Relaxed structures from a DFT study of Ga on Ge's site at the 90° Shockley partial in Ge (Fd-3m)

They can include metastable forms and reference structures, such as a clean host or a free molecule. Learned potentials proposed many of the starting structures, and made any amorphous part.

The defect in the dipole's cell (GaGe575, charge +1), relaxed in r2SCAN:
576
Lattice="19.6782 -19.7375 0.0104 21.9969 19.7375 -0.0297 0 0 16.0607" pbc="T T T"
Ge 20.502 -16.852 0.014
Ge 22.787 -16.019 0.013
Ge 15.728 -13.567 0.007
Ge 22.691 -13.557 0.008
Ge 18.047 -12.739 0.011
Ge 24.973 -12.693 0.006
Ge 11.007 -10.309 0.013
Ge 18.018 -10.269 0.007
Ge 24.946 -10.248 0.003
Ge 20.34 -9.451 0.006
Ge 20.374 -6.984 0.007
Ge 27.269 -6.99 -0.006
Ge 15.73 -6.161 0.001
Ge 22.698 -6.161 0.003
Ge 29.577 -6.19 0.015
Ge 8.619 -6.145 0.008
Ge 8.535 -3.668 -0.002
Ge 15.836 -3.689 0.004
Ge 22.81 -3.696 0.005
Ge 29.612 -3.745 0.024
Ge 3.837 -2.876 0.021
Ge 18.208 -2.879 0.002
Ge 25.141 -2.872 -0.005
Ge 18.527 -0.424 0.01
Ge 1.13 0.415 0.03
Ge 20.861 0.417 -0.011
Ge 7.676 2.919 -0.004
Ge 21.16 2.872 0.001
Ge 14.363 3.019 0.017
Ge 30.619 3.57 0.012
Ge 23.505 3.701 -0.002
Ge 37.823 3.7 -0.004
Ge 16.666 3.763 0.004
Ge 30.641 6.069 0.021
Ge 16.729 6.202 0.007
Ge 23.62 6.165 -0.001
Ge 32.992 6.921 -0.023
Ge 19.035 7.004 -0.001
Ge 25.961 6.972 -0.001
Ge 25.992 9.444 -0.002
Ge 12.161 9.459 -0.013
Ge 19.057 9.455 0.003
Ge 14.464 10.253 0.022
Ge 21.361 10.28 -0.006
Ge 28.325 10.259 0.007
Ge 21.323 12.742 -0.008
Ge 28.297 12.739 -0.005
Ge 16.728 13.501 -0.013
Ge 23.63 13.564 -0.011
Ge 23.528 16.028 -0.013
Ge 18.899 16.834 -0.016
Ge 3.495 -0.411 0.082
Ge 7.954 0.45 0.072
Ge 14.436 12.687 0.054
Ge 31.921 -2.989 0.159
Ge 13.93 0.641 0.275
Ge 32.489 -0.648 0.665
Ge 11.608 0.649 1.305
Ge 34.795 -0.636 1.722
Ge 11.046 3.001 1.843
Ge 12.2 -6.085 1.943
Ge 12.238 -3.58 1.876
Ge 24.345 0.408 1.936
Ge 8.719 7.068 1.939
Ge 17.044 -16.853 2.019
Ge 19.341 -16.017 2.024
Ge 19.229 -13.556 2.016
Ge 26.124 -13.523 1.999
Ge 14.497 -12.8 2.013
Ge 21.533 -12.733 2.014
Ge 14.499 -10.302 2.007
Ge 21.5 -10.271 2.01
Ge 28.378 -10.246 1.982
Ge 16.836 -9.466 2.017
Ge 30.694 -9.492 2.003
Ge 9.842 -9.44 2.022
Ge 23.804 -9.438 2.011
Ge 30.685 -7.072 2.008
Ge 16.874 -6.984 2.021
Ge 23.834 -6.983 2.01
Ge 9.848 -6.93 2.011
Ge 19.218 -6.17 2.016
Ge 26.144 -6.166 2.002
Ge 5.039 -3.687 2.034
Ge 19.33 -3.7 2.021
Ge 26.24 -3.71 2.005
Ge 35.226 -3.024 2.01
Ge 21.678 -2.874 2.009
Ge 28.552 -2.907 2.04
Ge 7.363 -2.827 2.043
Ge 14.68 -2.817 1.988
Ge 21.974 -0.416 1.991
Ge 28.819 -0.444 1.955
Ge 17.495 0.421 2.04
Ge 39.369 0.418 1.986
Ge 4.266 2.89 2.014
Ge 17.724 2.881 2.016
Ge 24.657 2.865 1.999
Ge 34.161 3.521 1.983
Ge 27.045 3.646 1.989
Ge 20.045 3.702 2.01
Ge 6.513 3.77 1.981
Ge 13.276 3.896 1.997
Ge 34.154 6.045 1.984
Ge 27.134 6.129 1.998
Ge 20.155 6.163 2.008
Ge 13.303 6.303 2.012
Ge 29.495 6.928 2.034
Ge 15.615 7.033 2.015
Ge 22.474 6.992 2.005
Ge 29.51 9.429 2.017
Ge 15.617 9.463 2.026
Ge 22.509 9.458 2.006
Ge 17.912 10.276 2.01
Ge 24.831 10.279 2.002
Ge 17.871 12.723 2.009
Ge 24.804 12.749 2.001
Ge 20.161 13.554 2.001
Ge 27.124 13.58 2.002
Ge 20.054 16.009 1.991
Ge 22.337 16.847 1.992
Ge 22.017 19.312 2.001
Ge 32.977 -6.286 2.102
Ge 15.181 -0.384 2.087
Ge 4.673 0.436 2.087
Ge 31.689 2.776 2.1
Ge 32.958 -3.862 2.161
Ge 7.087 -0.355 2.196
Ge 31.116 0.356 2.405
Ge 11.745 -0.357 3.607
Ge 35.757 0.351 3.824
Ge 11.134 -2.766 3.91
Ge 38.172 -0.436 3.935
Ge 27.673 0.383 3.935
Ge 9.893 3.854 3.864
Ge 9.875 6.278 3.924
Ge 20.512 -16.848 4.03
Ge 22.794 -16.011 4.032
Ge 15.72 -13.585 4.016
Ge 22.688 -13.556 4.022
Ge 18.041 -12.753 4.021
Ge 24.978 -12.728 4.017
Ge 11.006 -10.309 4.025
Ge 18.017 -10.283 4.019
Ge 24.938 -10.28 4.015
Ge 20.339 -9.461 4.017
Ge 27.233 -9.464 3.998
Ge 13.333 -9.433 4.006
Ge 20.376 -6.995 4.018
Ge 27.235 -7.034 4.009
Ge 13.352 -6.928 3.985
Ge 29.547 -6.303 4.012
Ge 22.695 -6.165 4.015
Ge 8.689 -6.057 4.03
Ge 15.713 -6.133 4.025
Ge 29.573 -3.896 4.025
Ge 36.335 -3.773 4.044
Ge 22.805 -3.704 4.013
Ge 15.791 -3.65 4.035
Ge 8.675 -3.535 4.023
Ge 3.808 -2.885 4.031
Ge 18.184 -2.865 4.03
Ge 25.126 -2.881 4.008
Ge 3.478 -0.42 4.036
Ge 25.358 -0.422 3.983
Ge 1.151 0.424 4.011
Ge 20.877 0.415 4.034
Ge 28.166 2.817 4.033
Ge 35.477 2.824 3.968
Ge 14.297 2.908 3.982
Ge 21.167 2.873 4.017
Ge 7.625 3.019 4.014
Ge 16.609 3.709 4.018
Ge 23.513 3.698 4.004
Ge 37.803 3.681 3.984
Ge 16.705 6.165 4.021
Ge 23.629 6.169 4.008
Ge 32.998 6.918 4.005
Ge 19.016 6.981 4.013
Ge 25.974 6.981 4.001
Ge 12.165 7.071 4.016
Ge 19.046 9.436 4.013
Ge 12.156 9.491 4.022
Ge 26.009 9.462 4.005
Ge 14.472 10.241 4.043
Ge 21.349 10.269 4.012
Ge 28.346 10.299 4.014
Ge 21.314 12.731 4.009
Ge 28.344 12.795 4.006
Ge 16.725 13.519 4.026
Ge 23.618 13.554 4.006
Ge 23.508 16.015 4
Ge 18.903 16.847 3.998
Ge 18.506 -0.409 4.088
Ge 14.038 0.446 4.066
Ge 30.613 3.571 4.147
Ge 30.643 6.078 4.076
Ge 14.452 12.664 4.076
Ge 31.805 -3.002 4.18
Ge 8.052 0.63 4.299
Ge 31.243 -0.647 4.712
Ge 10.363 0.639 5.341
Ge 28.922 -0.64 5.749
Ge 39.35 0.409 5.941
Ge 10.927 2.981 5.872
Ge 17.01 -16.863 6.029
Ge 19.317 -16.031 6.034
Ge 19.217 -13.567 6.032
Ge 26.123 -13.508 6.039
Ge 14.547 -12.747 6.025
Ge 21.524 -12.744 6.031
Ge 14.523 -10.267 6.013
Ge 21.489 -10.283 6.029
Ge 28.386 -10.255 6.001
Ge 16.855 -9.45 6.024
Ge 23.793 -9.458 6.021
Ge 30.688 -9.46 6.037
Ge 9.841 -9.447 6.035
Ge 16.889 -6.978 6.022
Ge 23.816 -7.006 6.024
Ge 30.681 -7.038 6.044
Ge 9.847 -6.941 6.033
Ge 19.23 -6.168 6.024
Ge 26.122 -6.202 6.016
Ge 12.194 -6.093 6.009
Ge 26.185 -3.764 6.02
Ge 5.022 -3.705 6.029
Ge 19.344 -3.704 6.025
Ge 12.224 -3.59 5.984
Ge 28.488 -3.019 6.007
Ge 21.691 -2.874 6.022
Ge 35.172 -2.921 6.028
Ge 7.326 -2.821 6.02
Ge 34.893 -0.45 5.952
Ge 21.992 -0.419 6.034
Ge 24.326 0.423 6.014
Ge 4.273 2.902 6.028
Ge 17.707 2.874 6.029
Ge 24.639 2.878 6.021
Ge 13.237 3.742 5.999
Ge 20.036 3.695 6.019
Ge 27.012 3.685 6.019
Ge 34.312 3.659 6.021
Ge 6.526 3.793 6.043
Ge 34.224 6.137 6.012
Ge 13.271 6.189 6.009
Ge 20.151 6.16 6.021
Ge 27.117 6.157 6.021
Ge 8.735 7.048 5.958
Ge 15.58 6.986 6.03
Ge 22.474 6.983 6.016
Ge 15.601 9.427 6.046
Ge 22.508 9.45 6.017
Ge 29.501 9.452 6.028
Ge 17.903 10.244 6.022
Ge 24.829 10.267 6.014
Ge 17.875 12.69 6.018
Ge 24.798 12.737 6.01
Ge 20.156 13.555 6.015
Ge 27.116 13.566 6.011
Ge 20.06 16.017 6.009
Ge 22.345 16.851 6.008
Ge 22.037 19.321 5.982
Ge 32.982 -6.265 6.087
Ge 32.953 -3.842 6.142
Ge 14.635 -2.817 6.067
Ge 6.808 -0.382 6.129
Ge 4.505 0.433 6.068
Ge 17.323 0.427 6.097
Ge 31.985 2.8 6.135
Ge 29.471 6.962 6.051
Ge 14.898 -0.348 6.204
Ge 32.614 0.386 6.435
Ge 10.232 -0.39 7.62
Ge 10.858 -2.803 7.917
Ge 27.956 0.347 7.855
Ge 36.038 0.381 7.927
Ge 9.895 3.841 7.913
Ge 20.505 -16.852 8.042
Ge 22.789 -16.018 8.042
Ge 15.728 -13.567 8.041
Ge 22.692 -13.556 8.038
Ge 18.047 -12.74 8.042
Ge 24.974 -12.692 8.036
Ge 11.008 -10.301 8.046
Ge 18.017 -10.269 8.038
Ge 24.947 -10.247 8.033
Ge 13.343 -9.458 8.023
Ge 20.339 -9.451 8.036
Ge 27.25 -9.43 8.009
Ge 13.378 -6.969 8
Ge 20.374 -6.985 8.038
Ge 27.27 -6.988 8.025
Ge 15.731 -6.161 8.032
Ge 22.698 -6.162 8.033
Ge 29.579 -6.188 8.046
Ge 8.619 -6.144 8.039
Ge 36.323 -3.793 8.012
Ge 8.535 -3.667 8.029
Ge 15.836 -3.69 8.034
Ge 22.809 -3.697 8.035
Ge 18.208 -2.88 8.032
Ge 25.14 -2.874 8.026
Ge 18.527 -0.425 8.04
Ge 25.53 -0.427 7.959
Ge 38.341 -0.433 7.985
Ge 20.86 0.417 8.02
Ge 28.211 2.817 7.987
Ge 35.514 2.82 8.038
Ge 7.677 2.919 8.027
Ge 21.155 2.872 8.03
Ge 14.362 3.019 8.047
Ge 23.499 3.702 8.027
Ge 37.822 3.702 8.024
Ge 16.665 3.763 8.035
Ge 30.649 6.087 8.044
Ge 16.729 6.201 8.038
Ge 23.618 6.166 8.028
Ge 9.868 6.264 7.967
Ge 32.999 6.93 8.021
Ge 12.168 7.037 8.011
Ge 19.034 7.004 8.03
Ge 25.958 6.975 8.03
Ge 25.99 9.447 8.027
Ge 12.162 9.46 8.018
Ge 19.057 9.455 8.033
Ge 21.36 10.281 8.025
Ge 28.322 10.265 8.037
Ge 21.323 12.742 8.022
Ge 28.296 12.743 8.024
Ge 16.726 13.506 8.015
Ge 23.629 13.565 8.02
Ge 23.528 16.028 8.017
Ge 18.898 16.834 8.015
Ge 29.613 -3.741 8.056
Ge 3.837 -2.875 8.051
Ge 3.496 -0.411 8.112
Ge 1.131 0.415 8.06
Ge 7.955 0.45 8.103
Ge 30.626 3.582 8.066
Ge 14.465 10.253 8.053
Ge 14.437 12.687 8.085
Ge 31.924 -2.978 8.184
Ge 13.93 0.641 8.306
Ge 32.484 -0.634 8.72
Ge 11.608 0.649 9.336
Ge 34.798 -0.629 9.763
Ge 12.238 -3.58 9.906
Ge 11.046 3.001 9.874
Ge 17.047 -16.852 10.048
Ge 19.343 -16.017 10.05
Ge 19.23 -13.555 10.046
Ge 26.125 -13.523 10.029
Ge 14.499 -12.799 10.048
Ge 21.534 -12.732 10.043
Ge 14.499 -10.301 10.04
Ge 21.5 -10.271 10.041
Ge 28.378 -10.245 10.013
Ge 16.836 -9.465 10.048
Ge 30.694 -9.491 10.033
Ge 23.804 -9.438 10.041
Ge 30.684 -7.071 10.039
Ge 23.835 -6.983 10.041
Ge 9.848 -6.93 10.042
Ge 19.218 -6.17 10.046
Ge 26.145 -6.166 10.033
Ge 12.201 -6.085 9.973
Ge 26.241 -3.71 10.037
Ge 35.223 -3.02 10.041
Ge 21.678 -2.874 10.039
Ge 14.68 -2.817 10.018
Ge 21.976 -0.416 10.021
Ge 28.819 -0.445 9.994
Ge 24.347 0.408 9.968
Ge 39.369 0.418 10.018
Ge 4.266 2.89 10.044
Ge 17.724 2.881 10.047
Ge 24.659 2.865 10.019
Ge 34.163 3.523 10.039
Ge 27.047 3.647 10.017
Ge 20.045 3.702 10.041
Ge 6.513 3.77 10.011
Ge 13.276 3.896 10.028
Ge 34.155 6.047 10.027
Ge 27.134 6.13 10.024
Ge 20.155 6.163 10.039
Ge 13.303 6.303 10.042
Ge 15.615 7.033 10.046
Ge 22.474 6.992 10.036
Ge 8.72 7.068 9.97
Ge 29.51 9.43 10.04
Ge 22.51 9.458 10.036
Ge 17.912 10.277 10.039
Ge 24.831 10.279 10.033
Ge 17.871 12.724 10.036
Ge 24.804 12.749 10.031
Ge 20.161 13.555 10.031
Ge 27.124 13.58 10.033
Ge 20.054 16.01 10.022
Ge 22.337 16.847 10.022
Ge 22.017 19.312 10.031
Ge 9.842 -9.44 10.056
Ge 16.875 -6.984 10.051
Ge 32.976 -6.282 10.129
Ge 5.04 -3.687 10.065
Ge 19.331 -3.7 10.052
Ge 28.552 -2.907 10.073
Ge 7.363 -2.827 10.073
Ge 15.182 -0.384 10.117
Ge 4.673 0.436 10.117
Ge 17.495 0.421 10.071
Ge 29.495 6.929 10.067
Ge 15.617 9.463 10.057
Ge 32.956 -3.858 10.19
Ge 7.087 -0.355 10.227
Ge 31.691 2.781 10.151
Ge 31.109 0.361 10.461
Ge 11.745 -0.358 11.638
Ge 11.134 -2.766 11.941
Ge 35.758 0.356 11.871
Ge 9.892 3.854 11.895
Ge 24.978 -12.728 12.047
Ge 24.938 -10.28 12.045
Ge 20.34 -9.46 12.047
Ge 27.233 -9.464 12.028
Ge 13.332 -9.433 12.038
Ge 20.377 -6.994 12.048
Ge 27.235 -7.034 12.04
Ge 13.352 -6.928 12.015
Ge 29.545 -6.303 12.044
Ge 22.696 -6.164 12.046
Ge 22.807 -3.703 12.044
Ge 25.128 -2.879 12.039
Ge 25.365 -0.419 12.015
Ge 38.169 -0.436 11.966
Ge 1.151 0.424 12.041
Ge 27.676 0.394 11.97
Ge 35.489 2.832 12.024
Ge 14.298 2.909 12.013
Ge 21.172 2.873 12.045
Ge 7.625 3.019 12.045
Ge 16.61 3.709 12.049
Ge 23.519 3.697 12.032
Ge 37.811 3.681 12.011
Ge 23.632 6.168 12.037
Ge 9.875 6.278 11.954
Ge 32.992 6.913 12.047
Ge 19.016 6.981 12.044
Ge 25.976 6.978 12.032
Ge 12.165 7.071 12.046
Ge 19.046 9.436 12.043
Ge 26.011 9.46 12.035
Ge 21.35 10.269 12.043
Ge 28.349 10.293 12.044
Ge 21.314 12.731 12.039
Ge 28.345 12.791 12.035
Ge 23.619 13.554 12.036
Ge 23.508 16.015 12.03
Ge 18.904 16.847 12.028
Ge 20.511 -16.848 12.06
Ge 22.794 -16.011 12.061
Ge 15.722 -13.584 12.051
Ge 22.687 -13.556 12.052
Ge 18.042 -12.752 12.051
Ge 11.006 -10.314 12.057
Ge 18.019 -10.281 12.05
Ge 8.689 -6.058 12.061
Ge 15.713 -6.133 12.056
Ge 29.573 -3.896 12.058
Ge 36.336 -3.777 12.073
Ge 15.792 -3.649 12.065
Ge 8.675 -3.536 12.054
Ge 3.808 -2.886 12.062
Ge 18.185 -2.864 12.06
Ge 3.478 -0.42 12.066
Ge 18.507 -0.409 12.118
Ge 14.038 0.446 12.096
Ge 20.878 0.415 12.064
Ge 28.176 2.83 12.05
Ge 30.636 6.064 12.096
Ge 16.706 6.165 12.052
Ge 12.156 9.491 12.052
Ge 14.471 10.244 12.072
Ge 14.451 12.668 12.106
Ge 16.726 13.517 12.054
Ge 31.803 -3.001 12.206
Ge 30.609 3.568 12.201
Ge 8.052 0.63 12.329
Ge 31.273 -0.647 12.766
Ge 10.363 0.638 13.371
Ge 28.936 -0.63 13.781
Ge 10.927 2.981 13.903
Ge 14.529 -10.26 14.043
Ge 28.385 -10.256 14.032
Ge 26.122 -6.2 14.047
Ge 12.194 -6.094 14.039
Ge 12.224 -3.59 14.015
Ge 28.489 -3.009 14.038
Ge 34.884 -0.472 13.987
Ge 24.327 0.425 14.044
Ge 39.35 0.408 13.972
Ge 34.281 3.646 14.043
Ge 13.237 3.742 14.029
Ge 20.041 3.695 14.049
Ge 27.018 3.682 14.047
Ge 34.24 6.122 14.041
Ge 13.272 6.189 14.039
Ge 8.734 7.048 13.989
Ge 22.477 6.982 14.046
Ge 22.51 9.448 14.047
Ge 24.832 10.265 14.044
Ge 17.876 12.689 14.048
Ge 24.798 12.735 14.041
Ge 20.157 13.555 14.045
Ge 27.117 13.562 14.041
Ge 20.059 16.017 14.04
Ge 22.345 16.851 14.038
Ge 22.036 19.321 14.012
Ge 17.012 -16.862 14.06
Ge 19.318 -16.031 14.065
Ge 19.217 -13.566 14.063
Ge 26.122 -13.508 14.069
Ge 14.548 -12.737 14.055
Ge 21.524 -12.744 14.061
Ge 21.489 -10.282 14.059
Ge 23.793 -9.457 14.052
Ge 30.688 -9.461 14.068
Ge 9.84 -9.449 14.066
Ge 16.858 -9.445 14.054
Ge 16.892 -6.974 14.053
Ge 23.816 -7.005 14.055
Ge 30.681 -7.039 14.074
Ge 9.848 -6.943 14.064
Ge 32.982 -6.263 14.118
Ge 19.232 -6.165 14.054
Ge 26.188 -3.761 14.051
Ge 5.022 -3.708 14.059
Ge 19.346 -3.701 14.055
Ge 21.692 -2.872 14.053
Ge 35.179 -2.933 14.059
Ge 7.326 -2.821 14.05
Ge 14.635 -2.817 14.098
Ge 21.994 -0.417 14.065
Ge 4.504 0.432 14.099
Ge 17.324 0.427 14.127
Ge 4.271 2.902 14.058
Ge 17.711 2.874 14.059
Ge 24.646 2.88 14.051
Ge 6.524 3.792 14.074
Ge 20.153 6.16 14.051
Ge 27.121 6.154 14.051
Ge 15.58 6.987 14.06
Ge 29.477 6.955 14.081
Ge 15.6 9.429 14.076
Ge 29.503 9.444 14.059
Ge 17.904 10.244 14.051
Ge 32.952 -3.841 14.172
Ge 6.807 -0.383 14.16
Ge 14.899 -0.348 14.234
Ga 31.971 2.805 14.161
Ge 32.644 0.422 14.473
Ge 10.232 -0.39 15.651
Ge 10.858 -2.803 15.947
Ge 27.955 0.358 15.882
Ge 9.894 3.841 15.943
Ge 27.249 -9.432 16.039
Ge 13.377 -6.969 16.03
Ge 36.325 -3.801 16.043
Ge 25.532 -0.425 15.989
Ge 38.339 -0.433 16.016
Ge 36.038 0.381 15.951
Ge 28.213 2.829 16.029
Ge 35.518 2.826 16.038
Ge 9.867 6.264 15.997
Ge 12.168 7.037 16.041
Ge 13.341 -9.459 16.052
